Relaxed structures from a DFT study of interstitial Cl at the Cd core of the 30° Shockley partial in CdTe (F-43m)

They can include metastable forms and reference structures, such as a clean host or a free molecule. Learned potentials proposed many of the starting structures, and made any amorphous part.

The defect in the perfect supercell (Cd288ClTe288, charge +3), relaxed in r2SCAN:
577
Lattice="24.0947 -22.7167 0 24.0947 22.7167 0 0 0 18.5481" pbc="T T T"
Cd 24.09 -22.714 0.018
Te 24.089 -19.876 0.012
Cd 26.767 -18.933 0.006
Te 18.734 -16.086 0.013
Te 26.766 -16.093 0
Cd 21.412 -15.144 0.009
Te 13.379 -12.297 0.014
Te 21.412 -12.306 0.003
Cd 16.056 -11.354 0.01
Te 16.053 -8.515 0.006
Te 24.074 -8.526 -0.001
Cd 10.705 -7.572 0.021
Cd 18.731 -7.574 0
Cd 26.744 -7.577 0.003
Te 10.705 -4.731 0.014
Te 34.79 -4.729 0.001
Te 42.825 -4.728 0.032
Cd 5.355 -3.785 0.018
Cd 13.383 -3.788 0.004
Cd 29.439 -3.786 0.001
Cd 37.462 -3.778 0.012
Te 5.351 -0.946 0.012
Te 29.443 -0.948 -0.001
Te 37.473 -0.942 0.016
Te 45.506 -0.944 0.024
Cd 8.029 -0.001 0.005
Cd 32.116 0.005 0.013
Cd 40.146 0.01 0.036
Te 8.028 2.839 -0.001
Te 32.121 2.843 0.008
Te 40.151 2.847 0.023
Cd 34.798 3.787 0.021
Cd 42.828 3.793 0.021
Te 34.799 6.627 0.015
Cd 29.454 7.567 0.006
Cd 37.472 7.581 0.02
Te 29.456 10.408 0.015
Cd 24.103 11.345 -0.001
Cd 32.131 11.358 0.016
Te 24.105 14.188 0.048
Te 32.123 14.198 0.041
Cd 26.781 15.143 0.034
Te 26.771 17.982 0.028
Cd 21.409 18.937 0.029
Cd 38.752 -7.577 2.218
Te 17.401 10.375 2.232
Cd 20.074 11.309 2.248
Te 20.086 14.152 2.247
Cd 22.75 -18.931 2.332
Te 22.751 -16.093 2.326
Te 30.778 -16.098 2.311
Cd 17.393 -15.141 2.33
Cd 25.428 -15.149 2.321
Te 17.394 -12.302 2.326
Te 25.429 -12.309 2.317
Te 33.447 -12.314 2.296
Cd 12.043 -11.357 2.334
Cd 20.072 -11.36 2.321
Cd 28.105 -11.365 2.313
Cd 36.12 -11.372 2.281
Te 12.042 -8.518 2.337
Te 20.065 -8.521 2.319
Te 28.096 -8.525 2.311
Te 36.094 -8.531 2.292
Cd 14.719 -7.574 2.327
Cd 22.739 -7.577 2.317
Cd 30.769 -7.575 2.308
Te 6.68 -4.737 2.339
Te 14.717 -4.735 2.322
Te 22.748 -4.738 2.31
Te 30.783 -4.735 2.316
Te 38.806 -4.743 2.324
Cd 9.36 -3.792 2.33
Cd 17.396 -3.796 2.315
Cd 25.424 -3.795 2.312
Cd 33.458 -3.785 2.324
Cd 41.479 -3.787 2.35
Te 9.362 -0.952 2.323
Te 17.396 -0.957 2.308
Te 25.428 -0.956 2.308
Te 41.49 -0.952 2.348
Te 1.33 -0.948 2.336
Te 33.461 -0.947 2.326
Cd 4.009 -0.004 2.33
Cd 12.04 -0.009 2.316
Cd 20.078 -0.032 2.297
Cd 28.102 -0.005 2.316
Cd 36.139 -0.01 2.344
Cd 44.165 0.003 2.341
Te 4.008 2.835 2.324
Te 12.041 2.831 2.308
Te 20.086 2.806 2.277
Te 28.107 2.834 2.314
Te 36.138 2.831 2.336
Te 44.167 2.839 2.336
Cd 22.767 3.736 2.287
Cd 6.685 3.779 2.317
Cd 14.72 3.767 2.301
Cd 30.782 3.784 2.325
Cd 38.81 3.79 2.341
Te 14.718 6.609 2.288
Te 22.78 6.574 2.261
Te 30.786 6.624 2.327
Te 38.812 6.628 2.334
Cd 17.399 7.531 2.267
Cd 9.359 7.562 2.302
Cd 25.442 7.561 2.311
Cd 33.462 7.571 2.333
Te 25.442 10.406 2.318
Te 33.462 10.411 2.336
Cd 28.119 11.354 2.329
Cd 22.746 15.145 2.343
Te 22.748 17.979 2.346
Cd 25.428 18.932 2.341
Te 28.076 14.195 2.373
Cd 30.761 15.139 2.352
Te 21.466 10.305 4.511
Cd 16.032 11.299 4.526
Te 15.99 14.145 4.52
Cd 18.653 15.102 4.467
Te 24.089 -19.88 4.65
Cd 26.767 -18.934 4.645
Te 18.734 -16.087 4.647
Te 26.769 -16.094 4.638
Cd 21.411 -15.143 4.642
Cd 29.445 -15.15 4.633
Te 21.411 -12.304 4.639
Te 29.449 -12.309 4.63
Cd 16.058 -11.358 4.646
Cd 24.088 -11.362 4.633
Cd 32.128 -11.367 4.626
Te 16.054 -8.519 4.645
Te 24.083 -8.522 4.631
Te 32.104 -8.526 4.625
Cd 18.73 -7.576 4.639
Cd 26.758 -7.577 4.628
Cd 34.772 -7.578 4.619
Te 10.698 -4.736 4.648
Te 18.733 -4.737 4.634
Te 26.765 -4.738 4.628
Te 34.802 -4.739 4.641
Cd 13.377 -3.795 4.641
Cd 21.411 -3.796 4.63
Cd 29.439 -3.789 4.631
Te 5.343 -0.958 4.647
Te 13.375 -0.955 4.634
Te 21.413 -0.957 4.625
Te 29.443 -0.95 4.633
Cd 8.021 -0.01 4.641
Cd 16.055 -0.02 4.627
Cd 24.09 -0.016 4.627
Cd 32.117 -0.001 4.641
Te 8.022 2.83 4.634
Te 16.053 2.818 4.619
Te 24.094 2.824 4.622
Te 32.122 2.838 4.642
Cd 18.743 3.717 4.598
Cd 10.698 3.773 4.625
Cd 26.768 3.776 4.631
Cd 34.797 3.785 4.648
Te 10.696 6.614 4.619
Te 18.754 6.553 4.562
Te 26.772 6.617 4.632
Te 34.8 6.624 4.649
Cd 13.375 7.545 4.605
Cd 21.438 7.465 4.581
Cd 29.448 7.566 4.644
Te 13.358 10.387 4.599
Cd 24.109 11.335 4.638
Cd 21.394 18.93 4.645
Te 13.381 -12.303 4.65
Cd 10.698 -7.575 4.652
Te 42.825 -4.784 4.656
Cd 5.336 -3.799 4.656
Cd 37.484 -3.815 4.662
Te 37.484 -0.972 4.659
Te 45.503 -0.953 4.66
Cd 40.151 0.002 4.664
Te 40.152 2.838 4.656
Cd 42.826 3.793 4.651
Cd 37.475 7.575 4.651
Te 29.447 10.407 4.65
Cd 32.124 11.353 4.653
Te 23.993 14.185 4.719
Te 32.114 14.194 4.659
Cd 26.701 15.128 4.683
Te 26.747 17.969 4.663
Cd 24.088 22.715 4.656
Te 20.046 13.984 6.73
Cd 38.797 -7.575 6.848
Te 17.403 10.243 6.782
Cd 20.09 11.102 6.812
Te 30.792 -16.09 6.949
Te 33.479 -12.305 6.943
Cd 28.106 -11.362 6.945
Te 28.096 -8.522 6.946
Te 36.123 -8.525 6.925
Cd 30.767 -7.574 6.943
Te 22.75 -4.738 6.948
Te 30.781 -4.735 6.949
Cd 25.426 -3.794 6.947
Te 17.396 -0.953 6.948
Te 25.431 -0.955 6.945
Cd 20.075 -0.016 6.945
Te 12.029 2.825 6.946
Te 20.076 2.824 6.937
Te 28.108 2.835 6.949
Cd 14.707 3.749 6.94
Cd 22.755 3.761 6.942
Te 14.693 6.588 6.929
Te 22.758 6.603 6.935
Cd 17.393 7.407 6.885
Cd 9.374 7.57 6.944
Cd 25.433 7.553 6.949
Cd 12.062 11.348 6.94
Cd 22.752 -18.922 6.964
Te 22.752 -16.084 6.96
Cd 17.396 -15.14 6.966
Cd 25.429 -15.143 6.955
Te 17.396 -12.302 6.964
Te 25.43 -12.304 6.951
Cd 12.043 -11.358 6.968
Cd 20.073 -11.358 6.958
Te 12.039 -8.518 6.968
Te 20.069 -8.52 6.956
Cd 14.716 -7.573 6.963
Cd 22.745 -7.577 6.95
Te 38.834 -4.765 7.004
Te 6.681 -4.737 6.971
Te 14.717 -4.734 6.958
Cd 9.36 -3.792 6.966
Cd 17.395 -3.793 6.953
Cd 33.453 -3.784 6.951
Cd 41.493 -3.803 6.951
Te 9.358 -0.952 6.96
Te 41.498 -0.96 6.977
Te 1.335 -0.946 6.974
Te 33.459 -0.946 6.958
Cd 4.016 -0.001 6.967
Cd 12.036 -0.015 6.954
Cd 28.105 -0.005 6.95
Cd 36.133 0.002 6.96
Cd 44.167 0.016 6.97
Te 4.017 2.839 6.961
Te 36.139 2.839 6.965
Te 44.168 2.851 6.969
Cd 6.695 3.785 6.955
Cd 30.784 3.783 6.959
Cd 38.812 3.794 6.97
Te 30.786 6.623 6.961
Te 38.814 6.631 6.968
Cd 33.463 7.57 6.967
Te 25.435 10.399 6.958
Te 33.462 10.41 6.97
Cd 28.114 11.35 6.97
Te 28.089 14.191 6.976
Cd 30.772 15.14 6.972
Te 22.723 18.014 6.999
Cd 25.431 18.932 6.982
Cd 22.784 15.204 7.089
Te 17.61 14.05 8.166
Cd 16.258 11.361 9.111
Cd 34.792 -7.571 9.247
Te 18.741 6.611 9.245
Cd 13.412 7.639 9.243
Te 21.407 10.399 9.222
Te 13.508 10.484 9.226
Cd 24.143 -22.659 9.296
Te 24.11 -19.832 9.286
Cd 26.792 -18.908 9.279
Te 18.736 -16.081 9.285
Te 26.779 -16.072 9.273
Cd 21.413 -15.139 9.28
Cd 29.457 -15.137 9.267
Te 13.381 -12.3 9.286
Te 21.412 -12.301 9.276
Te 29.454 -12.298 9.263
Cd 16.058 -11.355 9.282
Cd 24.09 -11.36 9.27
Cd 32.129 -11.357 9.257
Te 16.055 -8.516 9.28
Te 24.083 -8.521 9.268
Te 32.114 -8.517 9.256
Cd 10.702 -7.571 9.285
Cd 18.732 -7.573 9.274
Cd 26.756 -7.576 9.263
Te 10.703 -4.731 9.282
Te 18.734 -4.734 9.271
Te 26.767 -4.737 9.264
Te 34.789 -4.733 9.274
Cd 5.357 -3.779 9.291
Cd 13.381 -3.787 9.277
Cd 21.412 -3.794 9.267
Cd 29.441 -3.787 9.266
Cd 37.445 -3.77 9.288
Te 21.416 -0.955 9.263
Te 5.358 -0.939 9.285
Te 13.382 -0.947 9.272
Te 29.446 -0.948 9.268
Te 37.477 -0.939 9.283
Te 45.546 -0.839 9.306
Cd 8.036 0.012 9.279
Cd 16.061 -0.007 9.267
Cd 24.093 -0.013 9.264
Cd 32.119 0.001 9.276
Cd 40.15 0.015 9.283
Te 16.061 2.834 9.259
Te 24.098 2.827 9.259
Te 32.124 2.84 9.277
Te 8.044 2.854 9.272
Te 40.154 2.85 9.287
Cd 10.721 3.81 9.266
Cd 18.742 3.767 9.26
Cd 26.772 3.778 9.268
Cd 34.799 3.788 9.282
Cd 42.83 3.799 9.289
Te 26.774 6.619 9.268
Te 34.801 6.627 9.284
Te 10.74 6.655 9.257
Cd 21.42 7.548 9.253
Cd 29.45 7.567 9.279
Cd 37.476 7.578 9.286
Te 29.45 10.409 9.286
Cd 24.094 11.324 9.274
Cd 32.127 11.358 9.288
Te 24.096 14.179 9.348
Te 32.118 14.198 9.286
Cd 26.785 15.149 9.3
Te 26.769 17.987 9.299
Te 42.897 -4.435 9.372
Cd 21.543 19.071 9.352
Cl 39.051 -8.588 9.478
Cd 18.999 15.62 9.937
Cd 17.397 7.611 11.539
Te 17.404 10.479 11.535
Cd 20.095 11.332 11.549
Cd 12.087 11.36 11.532
Cd 22.76 -18.91 11.609
Te 22.756 -16.074 11.6
Te 30.798 -16.081 11.584
Cd 17.397 -15.136 11.603
Cd 25.435 -15.138 11.593
Te 17.396 -12.298 11.601
Te 25.431 -12.3 11.588
Te 33.494 -12.297 11.562
Cd 12.045 -11.354 11.605
Cd 20.073 -11.356 11.595
Cd 28.108 -11.36 11.582
Te 12.041 -8.514 11.602
Te 20.068 -8.517 11.593
Te 28.097 -8.52 11.579
Cd 14.718 -7.569 11.598
Cd 22.744 -7.576 11.586
Cd 30.77 -7.57 11.571
Te 6.695 -4.727 11.608
Te 14.72 -4.73 11.595
Te 22.752 -4.737 11.585
Te 30.779 -4.732 11.586
Te 38.824 -4.68 11.606
Cd 9.372 -3.778 11.601
Cd 17.398 -3.788 11.59
Cd 25.428 -3.794 11.583
Cd 33.449 -3.781 11.596
Te 25.434 -0.955 11.58
Te 1.358 -0.918 11.616
Te 9.374 -0.937 11.596
Te 17.4 -0.948 11.585
Te 33.461 -0.943 11.594
Te 41.478 -0.849 11.644
Cd 4.038 0.019 11.608
Cd 12.05 0.012 11.589
Cd 20.078 -0.009 11.582
Cd 28.108 -0.004 11.587
Cd 36.133 0.011 11.602
Cd 44.177 0.044 11.634
Te 20.083 2.832 11.576
Te 28.113 2.835 11.585
Te 36.139 2.847 11.602
Te 4.027 2.856 11.599
Te 12.054 2.854 11.582
Te 44.173 2.877 11.615
Cd 6.705 3.796 11.591
Cd 14.73 3.803 11.572
Cd 22.76 3.773 11.575
Cd 30.787 3.785 11.595
Cd 38.813 3.798 11.605
Te 22.762 6.616 11.569
Te 30.789 6.626 11.597
Te 38.815 6.636 11.604
Te 14.73 6.65 11.56
Cd 9.379 7.579 11.572
Cd 25.439 7.56 11.587
Cd 33.465 7.574 11.603
Te 25.438 10.405 11.592
Te 33.464 10.414 11.606
Cd 28.117 11.357 11.603
Te 28.118 14.199 11.617
Cd 30.796 15.149 11.609
Cd 25.487 18.966 11.633
Te 35.968 -8.521 11.655
Cd 41.477 -3.658 11.724
Cd 22.933 15.208 11.72
Te 22.802 18.029 11.656
Cd 38.546 -7.461 11.811
Te 20.28 14.181 11.86
Cd 24.103 -22.699 13.934
Te 24.097 -19.863 13.924
Cd 26.776 -18.924 13.917
Te 18.736 -16.072 13.925
Te 26.773 -16.085 13.911
Cd 21.414 -15.135 13.92
Cd 29.45 -15.145 13.902
Te 13.381 -12.298 13.923
Te 21.412 -12.298 13.914
Te 29.453 -12.306 13.896
Cd 16.058 -11.353 13.92
Cd 24.09 -11.359 13.908
Cd 32.134 -11.367 13.879
Te 16.053 -8.514 13.918
Te 24.083 -8.521 13.903
Te 32.043 -8.527 13.922
Cd 10.71 -7.566 13.923
Cd 18.731 -7.572 13.912
Cd 26.757 -7.576 13.897
Te 10.708 -4.725 13.919
Te 18.736 -4.733 13.908
Te 26.767 -4.738 13.9
Te 34.787 -4.715 13.921
Cd 5.378 -3.773 13.934
Cd 13.385 -3.779 13.913
Cd 21.414 -3.793 13.903
Cd 29.44 -3.787 13.906
Cd 37.458 -3.755 13.935
Te 21.419 -0.954 13.897
Te 5.365 -0.935 13.927
Te 13.387 -0.938 13.906
Te 29.448 -0.948 13.905
Te 37.466 -0.923 13.931
Te 45.515 -0.922 13.941
Cd 8.043 0.01 13.918
Cd 16.064 0.008 13.9
Cd 24.096 -0.012 13.898
Cd 32.121 0.004 13.912
Te 8.039 2.849 13.911
Te 24.101 2.828 13.89
Te 32.126 2.843 13.914
Te 16.064 2.851 13.89
Te 40.147 2.884 13.94
Cd 10.715 3.793 13.903
Cd 18.738 3.8 13.88
Cd 26.776 3.778 13.904
Cd 34.801 3.792 13.923
Cd 42.83 3.81 13.936
Te 10.713 6.634 13.894
Te 18.738 6.647 13.855
Te 26.778 6.619 13.904
Te 34.802 6.631 13.922
Cd 13.391 7.573 13.887
Cd 21.425 7.561 13.886
Cd 29.454 7.57 13.915
Cd 37.477 7.58 13.924
Te 13.377 10.419 13.88
Te 21.436 10.407 13.875
Te 29.452 10.412 13.92
Cd 24.116 11.344 13.919
Cd 16.038 11.366 13.875
Cd 32.129 11.361 13.925
Te 16.075 14.215 13.86
Te 32.128 14.202 13.929
Te 26.797 17.994 13.948
Cd 34.681 -7.548 13.983
Te 42.842 -4.695 13.971
Cd 40.127 0.057 13.972
Te 24.184 14.187 14.016
Cd 18.742 15.196 14.036
Cd 26.85 15.157 13.966
Cd 21.433 18.964 13.968
Cd 22.753 -18.924 16.244
Te 22.751 -16.086 16.236
Te 30.787 -16.09 16.222
Cd 17.396 -15.134 16.246
Cd 25.429 -15.146 16.23
Te 17.395 -12.296 16.239
Te 25.428 -12.307 16.224
Te 33.456 -12.305 16.209
Cd 12.045 -11.353 16.242
Cd 20.073 -11.357 16.235
Cd 28.106 -11.367 16.214
Cd 36.126 -11.355 16.202
Te 12.038 -8.513 16.245
Te 20.069 -8.518 16.229
Te 28.068 -8.527 16.228
Te 36.126 -8.514 16.221
Cd 14.716 -7.568 16.237
Cd 22.746 -7.579 16.224
Cd 30.727 -7.567 16.243
Cd 38.799 -7.562 16.181
Te 14.719 -4.728 16.231
Te 22.753 -4.74 16.22
Te 30.775 -4.729 16.228
Te 38.806 -4.724 16.237
Cd 9.378 -3.78 16.242
Cd 17.397 -3.786 16.225
Cd 25.43 -3.798 16.221
Cd 33.446 -3.769 16.239
Te 25.438 -0.959 16.213
Te 1.34 -0.941 16.249
Te 9.374 -0.941 16.236
Te 17.399 -0.945 16.217
Te 33.452 -0.934 16.239
Cd 4.018 0.005 16.243
Cd 12.051 0.003 16.228
Cd 20.076 -0.003 16.21
Cd 28.11 -0.005 16.224
Te 4.016 2.844 16.236
Te 12.049 2.843 16.221
Te 20.078 2.838 16.194
Te 28.115 2.835 16.222
Te 36.135 2.851 16.246
Te 44.169 2.852 16.249
Cd 6.693 3.787 16.229
Cd 14.726 3.784 16.213
Cd 22.759 3.767 16.205
Cd 30.789 3.785 16.233
Te 14.726 6.627 16.204
Te 22.767 6.608 16.195
Te 30.79 6.626 16.234
Te 38.812 6.645 16.249
Cd 9.369 7.57 16.214
Cd 17.403 7.564 16.185
Cd 25.442 7.557 16.224
Cd 33.466 7.574 16.242
Te 17.404 10.411 16.167
Te 25.448 10.399 16.236
Te 33.463 10.415 16.243
Cd 20.085 11.337 16.19
Cd 28.123 11.351 16.243
Te 6.702 -4.728 16.253
Cd 41.472 -3.755 16.284
Te 41.487 -0.923 16.261
Cd 36.126 0.014 16.254
Cd 44.167 0.017 16.261
Cd 38.806 3.81 16.263
Te 20.1 14.181 16.279
Te 28.147 14.193 16.284
Cd 30.818 15.149 16.261
Cd 22.772 15.152 16.284
Te 22.764 17.987 16.27
Cd 25.444 18.939 16.259
Cd 29.442 -15.15 18.54
Te 29.438 -12.31 18.537
Cd 24.09 -11.365 18.546
Cd 32.11 -11.362 18.528
Te 32.1 -8.522 18.534
Cd 34.768 -7.567 18.529
Te 18.733 -4.735 18.542
Te 26.766 -4.738 18.543
Cd 21.412 -3.798 18.536
Te 21.417 -0.96 18.524
Te 13.383 -0.948 18.546
Cd 16.061 -0.008 18.538
Cd 24.096 -0.023 18.53
Te 16.062 2.833 18.529
Te 24.105 2.815 18.515
Cd 10.705 3.781 18.539
Cd 18.741 3.767 18.517
Cd 26.775 3.776 18.54
Te 10.704 6.622 18.532
Te 18.745 6.609 18.496
Te 26.779 6.617 18.542
Cd 21.424 7.539 18.512
Cd 13.38 7.564 18.522
Te 13.376 10.406 18.513
Te 21.434 10.38 18.493
Cd 16.05 11.345 18.48
Te 16.044 14.188 18.486
Cd 18.706 15.155 18.538
